Relaxed point defects in KNaS2 (P63/mmc)

Each is one defect in a periodic cell, named by the atoms that it adds and removes. Nearby atoms may have rearranged, and its site needn't be the most stable one. Unless it was free, the lattice is the bulk crystal's, which may come from another functional.

P in place of one S atom (K14Na14PS27, charge +1), relaxed in r2SCAN+rVV10:
56
Lattice="2.2934 11.917 0 -9.1737 7.9446 0 -2.2934 3.9723 11.4645" pbc="T T T"
K -2.206 3.941 0.006
K -4.684 8.035 0.101
K -9.026 8.109 0.101
K -6.908 11.699 0.117
S -4.556 13.252 1.628
S -6.878 17.202 1.596
S -4.548 5.279 1.675
S 0.008 5.267 1.813
S -2.247 9.253 1.761
S 0.025 13.23 1.784
S -6.804 9.236 2.233
Na -6.899 6.584 2.677
Na -4.522 10.61 2.71
Na 0.02 10.56 2.717
Na -6.844 14.488 2.667
Na -2.214 14.592 2.73
Na -2.284 6.629 2.813
Na -9.053 10.533 2.999
S -4.395 13.264 3.743
S -6.847 17.017 3.711
S -4.645 5.373 3.799
S -2.3 9.271 3.89
S -9.159 13.219 3.939
S 0.07 13.214 3.909
K -2.457 4.044 5.543
K -4.789 8.087 5.545
K -6.608 12.249 5.508
K -7.039 19.417 5.507
K -0.008 7.949 5.64
K -4.543 15.844 5.63
K -2.23 11.925 5.66
S -7.804 9.778 6.591
S -2.339 6.639 7.424
P -9.367 10.658 7.423
S -4.472 10.69 7.532
S -6.888 14.591 7.51
S -2.26 14.551 7.545
S -4.571 18.418 7.491
S 0.013 10.569 7.571
Na -2.285 9.26 8.555
Na -4.56 13.286 8.629
Na -9.2 13.521 8.571
Na -6.869 17.176 8.639
Na -2.254 17.182 8.55
Na -0.219 13.081 8.699
Na -6.578 9.113 8.815
S -9.248 10.642 9.458
S -2.33 6.65 9.555
S -6.851 14.549 9.636
S -4.55 18.466 9.61
S -4.556 10.647 9.654
S -2.253 14.585 9.677
S -9.15 18.432 9.694
K -4.534 15.869 11.438
K -6.838 19.843 11.384
K -2.303 11.857 11.453

P in place of one S atom (K14Na14PS27, atomic moments summing to 0.5 μB), relaxed in r2SCAN+rVV10:
56
Lattice="2.2934 11.917 0 -9.1737 7.9446 0 -2.2934 3.9723 11.4645" pbc="T T T"
K -4.684 7.987 0.045
K -8.973 8.07 0.052
K -6.931 11.697 0.106
S -4.552 13.267 1.621
S -6.879 17.189 1.62
S -4.54 5.269 1.709
S 0.006 5.294 1.786
S -2.26 9.257 1.76
S 0.04 13.203 1.761
S -6.777 9.212 2.141
Na -6.907 6.59 2.694
Na -4.543 10.615 2.689
Na 0.017 10.561 2.724
Na -6.851 14.492 2.658
Na -2.195 14.581 2.729
Na -2.28 6.629 2.809
Na -8.936 10.458 3.211
S -4.396 13.265 3.739
S -6.859 17.027 3.738
S -4.657 5.395 3.829
S -2.318 9.271 3.89
S -9.147 13.212 3.914
S 0.075 13.197 3.889
K -2.46 4.048 5.533
K -4.847 8.129 5.566
K -6.575 12.369 5.627
K -4.542 15.851 5.649
K -0.036 7.932 5.66
K -2.226 11.917 5.678
K -7.109 19.346 5.652
S -7.937 9.873 6.207
P -9.408 10.726 7.325
S -2.38 6.662 7.406
S -4.462 10.707 7.541
S -2.277 14.539 7.527
S -4.562 18.382 7.51
S -0.065 10.512 7.627
S -6.889 14.694 7.551
Na -6.684 9.163 8.543
Na -9.182 13.429 8.527
Na -2.259 17.175 8.547
Na -2.33 9.249 8.596
Na -0.109 13.118 8.647
Na -4.557 13.282 8.654
Na -6.867 17.217 8.703
S -9.078 10.547 9.385
S -2.301 6.619 9.54
S -4.533 18.51 9.636
S -4.603 10.61 9.667
S -6.852 14.563 9.673
S -2.219 14.57 9.662
S -9.164 18.448 9.753
K -4.502 7.907 11.45
K -2.317 11.873 11.429
K -4.518 15.878 11.422
K -6.82 19.887 11.364

P in place of one S atom (K32Na32PS63, charge -1), relaxed in r2SCAN+rVV10:
128
Lattice="0 -15.8893 0 -9.1737 -7.9446 -11.4645 9.1737 -7.9446 -11.4645" pbc="T T T"
S 0 -26.394 -21.161
S -0.019 -18.57 -21.2
Na -0.024 -21.244 -20.083
Na 0.315 -29.327 -19.538
S -0.011 -18.654 -19.076
S 0.002 -26.511 -19.031
S 2.291 -22.557 -18.992
S -2.326 -22.541 -18.99
S -2.288 -14.572 -19.005
K -2.417 -27.736 -17.319
K 4.176 -15.666 -17.337
K -0.029 -23.862 -17.188
K -2.348 -19.908 -17.19
K 2.277 -19.911 -17.201
K 2.458 -27.296 -17.128
K -0.365 -16.297 -17.121
S 1.393 -14.05 -16.887
P -0.16 -13.15 -15.751
S -2.346 -25.132 -15.386
S -4.648 -21.208 -15.395
S -0.061 -21.19 -15.386
S 4.607 -21.17 -15.376
S -4.633 -13.221 -15.403
S 2.321 -24.924 -15.263
S -2.503 -17.364 -15.257
S 2.223 -17.403 -15.324
S 4.72 -13.082 -15.328
Na -2.292 -14.607 -14.403
Na 2.438 -14.641 -14.429
Na 0.018 -10.566 -14.405
Na -2.349 -22.512 -14.32
Na 6.89 -22.495 -14.31
Na 2.288 -22.392 -14.258
Na 4.566 -18.533 -14.326
Na -4.607 -10.582 -14.32
Na -4.722 -18.599 -14.226
Na -0.066 -18.565 -14.225
Na 4.598 -10.509 -14.213
S 0.139 -13.314 -13.559
S -4.62 -21.213 -13.264
S -0.042 -21.19 -13.255
S 6.859 -17.202 -13.307
S -4.564 -13.243 -13.275
S -6.88 -9.262 -13.28
S -2.313 -9.263 -13.254
S 4.602 -21.166 -13.244
S 2.29 -17.251 -13.202
S -6.935 -17.241 -13.224
S 4.613 -13.222 -13.208
S 2.277 -9.23 -13.15
S 6.929 -9.218 -13.216
S -2.333 -17.224 -13.147
K -2.193 -11.962 -11.561
K 2.28 -19.879 -11.451
K -4.632 -15.859 -11.473
K 4.584 -15.888 -11.479
K 9.134 -15.866 -11.48
K 0.013 -15.815 -11.531
K 2.239 -11.96 -11.521
K -6.854 -11.907 -11.481
K 6.873 -11.91 -11.47
K -0.049 -23.815 -11.442
K -2.327 -19.896 -11.446
K 6.937 -19.872 -11.425
K -4.675 -7.902 -11.363
K 4.594 -7.923 -11.435
K -9.022 -23.687 -11.326
K -6.944 -20.061 -11.312
S 6.845 -22.533 -9.673
S -4.581 -18.492 -9.73
S -0.007 -18.515 -9.7
S 4.575 -18.538 -9.712
S -2.298 -14.554 -9.684
S 2.28 -14.558 -9.664
S 6.84 -14.555 -9.656
S -6.9 -14.544 -9.658
S -4.538 -10.645 -9.675
S -0.006 -10.577 -9.669
S 4.551 -10.613 -9.671
S -2.271 -22.491 -9.61
S 2.27 -22.509 -9.64
S -6.773 -6.69 -9.356
Na -4.61 -21.153 -8.663
Na -6.882 -17.216 -8.682
Na -2.253 -17.173 -8.67
Na -6.911 -9.291 -8.702
Na 6.876 -9.271 -8.681
Na -0.016 -21.169 -8.579
Na 4.59 -21.194 -8.621
Na 2.265 -17.187 -8.645
Na 6.878 -17.222 -8.617
Na -4.604 -13.236 -8.611
Na -0.017 -13.209 -8.594
Na 4.561 -13.241 -8.608
Na 2.286 -9.268 -8.606
Na -2.333 -9.247 -8.574
S -4.488 -18.484 -7.607
S 0.007 -18.516 -7.567
S 4.509 -18.497 -7.587
S -2.298 -14.514 -7.552
S 2.264 -14.534 -7.532
S -0.024 -10.563 -7.537
S 4.59 -10.582 -7.539
S -4.655 -10.543 -7.545
S -2.379 -6.597 -7.482
S 2.268 -6.609 -7.509
K -2.256 -19.809 -5.727
K 2.277 -19.837 -5.739
K -4.546 -15.852 -5.723
K -0.025 -15.873 -5.738
K 4.541 -15.888 -5.734
K 2.28 -11.878 -5.727
K -2.349 -11.845 -5.74
K -0.063 -7.919 -5.721
K 4.566 -7.936 -5.718
S -0.032 -13.201 -3.987
S -2.428 -9.176 -3.976
S -2.287 -17.18 -3.886
S 2.26 -17.204 -3.946
S 2.226 -9.243 -3.896
S 0.021 -5.271 -3.928
Na 2.247 -14.563 -2.853
Na -0.06 -10.564 -2.877
Na -2.29 -6.587 -2.882
Na 2.289 -6.616 -2.859
Na -0.001 -2.619 -2.822
S -0.015 -13.215 -1.857
S 0.01 -5.272 -1.798
